Relaxed surfaces of SnSi5Nb12C6 (P-62m)

Miller indices refer to the conventional cell with roughly a = 5.6 Å, c = 12.6 Å. A slab's termination, or an adsorbate's site, needn't be the most stable one. Unless it was free, the lattice is the bulk crystal's, which may come from another functional.

A (11-20) slab (24 C, 48 Nb, 20 Si and 4 Sn atoms), relaxed in r2SCAN with the first 48 atoms held:
96
Lattice="9.707 0 0 0 12.5744 0 0 0 26.9251" pbc="T T F"
Sn 0 0 11.129
Si 3.236 0 11.129
Si 6.471 0 11.129
Nb 0 4.386 11.129
Nb 3.236 4.414 11.129
Nb 6.471 4.414 11.129
Nb 0 8.189 11.129
Nb 3.236 8.161 11.129
Nb 6.471 8.161 11.129
C 1.6 3.207 12.053
C 4.853 3.207 12.083
C 8.107 3.207 12.053
C 1.6 9.367 12.053
C 4.853 9.367 12.083
C 8.107 9.367 12.053
Nb 3.177 2.033 12.963
Nb 6.53 2.033 12.963
Si 0 6.287 13.002
Si 3.231 6.287 12.994
Si 6.476 6.287 12.994
Nb 3.177 10.542 12.963
Nb 6.53 10.542 12.963
Nb 0 2.033 13.064
Nb 0 10.542 13.064
Si 1.618 0 13.931
Sn 4.853 0 13.931
Si 8.089 0 13.931
Nb 1.618 4.414 13.931
Nb 4.853 4.386 13.931
Nb 8.089 4.414 13.931
Nb 1.618 8.161 13.931
Nb 4.853 8.189 13.931
Nb 8.089 8.161 13.931
C 0 3.207 14.885
C 3.253 3.207 14.855
C 6.454 3.207 14.855
C 0 9.367 14.885
C 3.253 9.367 14.855
C 6.454 9.367 14.855
Nb 1.676 2.033 15.765
Nb 8.031 2.033 15.765
Si 1.622 6.287 15.796
Si 4.853 6.287 15.804
Si 8.085 6.287 15.796
Nb 1.676 10.542 15.765
Nb 8.031 10.542 15.765
Nb 4.853 2.033 15.866
Nb 4.853 10.542 15.866
Si 0 6.287 7.621
Si 3.482 6.287 7.586
Si 6.225 6.287 7.586
Nb 4.853 4.257 8.495
Nb 1.652 4.462 8.481
Nb 8.055 4.462 8.481
Nb 1.652 8.112 8.481
Nb 8.055 8.112 8.481
Nb 4.853 8.318 8.495
C 3.232 3.099 9.219
C 6.475 3.099 9.219
C 0 3.183 9.205
C 0 9.392 9.205
C 3.232 9.475 9.219
C 6.475 9.475 9.219
Si 4.853 6.287 10.109
Nb 1.643 2.103 10.219
Nb 8.064 2.103 10.219
Si 1.616 6.287 10.225
Si 8.091 6.287 10.225
Nb 1.643 10.472 10.219
Nb 8.064 10.472 10.219
Nb 4.853 1.997 10.311
Nb 4.853 10.578 10.311
Sn 0 0 16.715
Si 3.274 0 16.721
Si 6.433 0 16.721
Nb 3.247 4.344 16.699
Nb 6.46 4.344 16.699
Nb 0 4.362 16.672
Nb 0 8.213 16.672
Nb 3.247 8.231 16.699
Nb 6.46 8.231 16.699
C 1.632 3.277 17.713
C 8.075 3.277 17.713
C 1.632 9.297 17.713
C 8.075 9.297 17.713
C 4.853 3.223 17.757
C 4.853 9.351 17.757
Nb 3.186 1.941 18.409
Nb 6.521 1.941 18.409
Nb 3.186 10.633 18.409
Nb 6.521 10.633 18.409
Nb 0 2.099 18.468
Nb 0 10.475 18.468
Si 1.438 0 19.314
Si 8.269 0 19.314
Sn 4.853 0 19.736

A (11-21) slab (24 C, 48 Nb, 20 Si and 4 Sn atoms), relaxed in r2SCAN with the first 39 atoms held:
96
Lattice="9.707 0 0 4.8535 12.8828 0 0 0 26.7137" pbc="T T F"
C 1.6 1.71 11.271
C 4.853 1.704 11.301
C 8.107 1.71 11.271
Nb 3.236 6.746 11.447
Nb 6.471 6.746 11.447
Nb 9.707 6.774 11.453
Nb 3.177 0.366 11.904
Nb 6.53 0.366 11.904
Nb 9.707 0.344 12.003
Si 6.471 11.054 12.407
Sn 9.707 11.054 12.407
Si 12.943 11.054 12.407
C 4.853 7.716 12.641
C 8.107 7.723 12.611
C 11.307 7.723 12.611
Si 3.231 4.512 12.86
Si 6.476 4.512 12.86
Si 9.707 4.51 12.867
Nb 1.618 2.48 13.367
Nb 4.853 2.452 13.361
Nb 8.089 2.48 13.367
Nb 6.53 8.671 13.755
Nb 12.884 8.671 13.755
Nb 9.707 8.649 13.854
C 3.253 1.101 14.006
C 6.454 1.101 14.006
C 9.707 1.094 14.036
Nb 8.089 6.137 14.182
Nb 11.325 6.137 14.182
Nb 4.853 6.164 14.188
Nb 6.53 12.639 14.639
Nb 12.884 12.639 14.639
Nb 9.707 12.617 14.738
Sn 4.853 10.445 15.142
Si 8.089 10.445 15.142
Si 11.325 10.445 15.142
C 3.253 7.113 15.346
C 6.454 7.113 15.346
C 9.707 7.107 15.376
Si 3.337 5.69 7.525
Si 6.37 5.69 7.525
Si 9.707 5.689 7.527
Nb 4.853 3.618 8.065
Nb 1.63 3.707 8.072
Nb 8.077 3.707 8.072
C 3.232 2.267 8.521
C 6.475 2.267 8.521
C 9.707 2.311 8.527
Nb 8.08 7.277 8.836
Nb 11.334 7.277 8.836
Nb 4.853 7.361 8.87
Nb 1.635 1.015 9.246
Nb 8.072 1.015 9.246
Nb 4.853 0.951 9.294
Sn 4.853 11.521 9.334
Si 8.067 11.705 9.587
Si 11.347 11.705 9.587
C 3.233 8.371 9.845
C 6.474 8.371 9.845
C 9.707 8.36 9.826
Si 4.853 5.126 10.121
Si 8.091 5.123 10.154
Si 11.323 5.123 10.154
Nb 3.237 3.11 10.669
Nb 6.47 3.11 10.669
Nb 9.707 3.097 10.677
Nb 8.047 9.285 10.966
Nb 11.367 9.285 10.966
Nb 4.853 9.277 11.089
Si 1.66 3.865 15.726
Si 4.853 3.874 15.73
Si 8.047 3.865 15.726
Nb 3.253 1.772 16.081
Nb 6.454 1.772 16.081
Nb 9.707 1.788 16.066
Nb 4.853 8.091 16.539
Nb 8.061 8.162 16.492
Nb 11.353 8.162 16.492
C 1.625 0.5 16.835
C 8.082 0.5 16.835
Nb 9.707 5.607 16.842
C 4.853 0.456 16.857
Nb 3.262 5.645 16.912
Nb 6.445 5.645 16.912
Nb 8.043 11.954 17.184
Nb 11.37 11.954 17.184
Nb 4.853 12.053 17.297
C 8.109 6.49 18.086
C 11.305 6.49 18.086
Si 6.409 9.981 18.102
Si 13.005 9.981 18.102
C 4.853 6.528 18.184
Sn 9.707 9.938 18.597
Nb 3.189 7.644 18.971
Nb 6.518 7.644 18.971
Nb 9.707 7.273 19.118

A (21-30) slab (36 C, 72 Nb, 30 Si and 6 Sn atoms), relaxed in r2SCAN with the first 64 atoms held:
144
Lattice="12.5744 0 0 0 14.8276 0 0 0 27.6227" pbc="T T F"
C 3.207 0.71 11.692
C 9.367 0.71 11.692
Si 6.287 5.65 11.677
Nb 2.033 5.661 11.738
Nb 10.542 5.661 11.738
Sn 0 10.591 11.672
Nb 4.386 10.591 11.672
Nb 8.189 10.591 11.672
Nb 2.033 2.522 12.239
Nb 10.542 2.522 12.239
Si 6.287 2.475 12.28
Si 0 7.414 12.283
Nb 4.414 7.414 12.283
Nb 8.161 7.414 12.283
C 3.207 12.337 12.277
C 9.367 12.337 12.277
Si 0 4.236 12.895
Nb 4.414 4.236 12.895
Nb 8.161 4.236 12.895
C 3.207 9.194 12.882
C 9.367 9.194 12.882
Nb 2.033 14.058 12.873
Si 6.287 14.117 12.893
Nb 10.542 14.058 12.873
Sn 0 1.059 13.506
Nb 4.386 1.059 13.506
Nb 8.189 1.059 13.506
C 3.207 6.006 13.526
C 9.367 6.006 13.526
Si 6.287 10.945 13.511
Nb 2.033 10.957 13.572
Nb 10.542 10.957 13.572
C 3.207 2.805 14.111
C 9.367 2.805 14.111
Nb 2.033 7.818 14.074
Si 6.287 7.771 14.115
Nb 10.542 7.818 14.074
Si 0 12.709 14.118
Nb 4.414 12.709 14.118
Nb 8.161 12.709 14.118
Nb 2.033 4.526 14.707
Nb 10.542 4.526 14.707
Si 6.287 4.585 14.728
Si 0 9.532 14.729
Nb 4.414 9.532 14.729
Nb 8.161 9.532 14.729
C 3.207 14.49 14.716
C 9.367 14.49 14.716
Si 6.287 1.413 15.346
Sn 0 6.355 15.341
Nb 4.386 6.355 15.341
Nb 8.189 6.355 15.341
Nb 2.033 1.425 15.407
Nb 10.542 1.425 15.407
C 3.207 11.301 15.361
C 9.367 11.301 15.361
C 3.207 8.101 15.946
C 9.367 8.101 15.946
Nb 2.033 13.113 15.908
Si 6.287 13.066 15.949
Nb 10.542 13.113 15.908
Si 0 3.177 15.952
Nb 4.414 3.177 15.952
Nb 8.161 3.177 15.952
Si 6.287 13.211 7.484
Si 6.287 9.958 8.114
Nb 4.314 14.778 8.238
Nb 8.26 14.778 8.238
C 3.134 1.626 8.743
C 9.441 1.626 8.743
Si 6.287 6.554 8.745
Nb 4.471 11.678 8.776
Nb 8.104 11.678 8.776
C 3.128 13.405 9.172
C 9.447 13.405 9.172
Nb 2.098 3.335 9.31
Nb 10.477 3.335 9.31
Si 6.287 3.875 9.401
Nb 4.489 8.492 9.361
Nb 8.086 8.492 9.361
Sn 0 5.202 9.548
Si 6.287 0.329 9.767
C 3.188 10.202 9.777
C 9.386 10.202 9.777
Nb 4.273 5.363 9.939
Nb 8.301 5.363 9.939
Nb 1.966 0.308 9.993
Nb 10.609 0.308 9.993
Nb 4.468 2.119 10.427
Nb 8.106 2.119 10.427
Si 0 2.183 10.352
C 3.159 7.106 10.41
C 9.415 7.106 10.41
Nb 2.131 12.015 10.457
Si 6.287 12.01 10.491
Nb 10.443 12.015 10.457
Si 0 13.598 10.965
C 3.202 3.871 11.076
C 9.372 3.871 11.076
Nb 2.107 8.81 11.081
Si 6.287 8.838 11.091
Nb 10.468 8.81 11.081
Nb 4.428 13.77 11.097
Nb 8.146 13.77 11.097
Si 0 0.037 16.538
Nb 4.343 -0.001 16.536
Nb 8.231 -0.001 16.536
C 3.184 4.946 16.541
C 9.391 4.946 16.541
Nb 2.02 9.829 16.49
Nb 10.554 9.829 16.49
Si 6.287 10.001 16.631
Sn 0 11.641 17.145
Nb 4.323 11.675 17.13
Nb 8.251 11.675 17.13
Nb 1.963 6.718 17.241
Nb 10.611 6.718 17.241
C 3.24 1.725 17.257
C 9.334 1.725 17.257
Si 6.287 6.628 17.311
Nb 2.046 3.475 17.671
Nb 10.528 3.475 17.671
Nb 4.394 8.517 17.701
Nb 8.18 8.517 17.701
Si 6.287 4.046 17.809
Si 0 8.433 17.779
C 3.253 13.466 17.845
C 9.321 13.466 17.845
Si 0 5.005 18.117
Nb 1.911 0.293 18.227
Nb 10.663 0.293 18.227
Nb 4.217 5.463 18.34
Nb 8.357 5.463 18.34
C 3.274 10.273 18.423
C 9.3 10.273 18.423
C 3.189 7.261 18.932
C 9.385 7.261 18.932
Nb 2.054 12.012 18.873
Nb 10.52 12.012 18.873
Sn 0 2.243 19.347
Nb 1.946 8.95 19.316
Nb 10.628 8.95 19.316
Si 0 13.601 19.44
Si 0 10.67 20.09
